Relaxed point defects in SnIrTe (P21/c)

Each is one defect in a periodic cell, named by the atoms that it adds and removes. Nearby atoms may have rearranged, and its site needn't be the most stable one. Unless it was free, the lattice is the bulk crystal's, which may come from another functional.

One Sn vacancy (Ir24Sn23Te24), relaxed in r2SCAN+rVV10:
71
Lattice="0.7786 0 12.2561 9.6025 -6.6135 -6.1243 19.205 0 -12.2487" pbc="T T T"
Te 23.953 -5.797 -13.015
Sn 17.679 -2.278 -11.225
Ir 20.121 -3.259 -10.942
Ir 16.787 -6.6 -10.482
Ir 23.456 -6.598 -10.481
Ir 16.638 -0.011 -10.534
Sn 19.212 -5.582 -10.202
Sn 25.888 -5.587 -10.196
Te 15.805 -4.156 -9.953
Te 22.456 -4.137 -9.956
Te 19.667 -2.471 -8.382
Sn 16.272 -1.012 -8.19
Ir 18.696 -0.092 -7.713
Ir 15.33 -3.338 -7.425
Ir 22.002 -3.339 -7.415
Sn 17.769 -4.32 -7.156
Sn 24.451 -4.301 -7.139
Te 14.33 -5.783 -6.885
Te 20.999 -5.781 -6.889
Te 27.721 -5.773 -6.838
Te 11.523 -0.811 -5.352
Te 18.183 -0.851 -5.304
Sn 8.089 -2.304 -5.106
Sn 14.756 -2.315 -5.1
Sn 21.423 -2.321 -5.087
Ir 10.574 -3.178 -4.881
Ir 17.205 -3.291 -4.825
Ir 23.871 -3.284 -4.806
Ir 13.855 -6.589 -4.367
Ir 20.517 -6.602 -4.357
Sn 16.294 -5.614 -4.093
Sn 22.953 -5.602 -4.077
Te 6.217 -4.177 -3.823
Te 19.529 -4.159 -3.819
Te 12.841 -4.144 -3.85
Te 10.069 -2.476 -2.338
Te 16.731 -2.463 -2.29
Te 23.382 -2.46 -2.269
Sn 6.621 -1.013 -2.031
Sn 13.301 -0.998 -2.024
Sn 19.963 -1.001 -2.011
Ir 9.069 -0.034 -1.766
Ir 15.753 -0.014 -1.743
Ir 5.73 -3.339 -1.295
Ir 12.395 -3.315 -1.305
Ir 19.053 -3.329 -1.288
Sn 8.16 -4.357 -1.036
Sn 14.832 -4.312 -1.037
Sn 21.499 -4.294 -1.009
Te 11.436 -5.762 -0.811
Te 18.058 -5.768 -0.751
Te 8.589 -0.846 0.76
Te 15.209 -0.849 0.751
Te 1.798 -0.671 0.848
Sn 5.135 -2.297 1.022
Sn 11.811 -2.318 1.031
Ir 7.593 -3.28 1.287
Ir 14.262 -3.292 1.294
Sn 13.345 -5.62 2.028
Te 9.918 -4.158 2.286
Te 7.128 -2.467 3.828
Te 13.796 -2.469 3.826
Sn 3.693 -1.011 4.081
Sn 10.338 -0.996 4.096
Ir 6.138 -0.023 4.358
Ir 12.791 -0.024 4.374
Ir 9.461 -3.328 4.83
Sn 11.898 -4.311 5.087
Te 5.643 -0.845 6.888
Ir 1.283 -0.003 7.867
Ir 3.192 -0.022 10.49
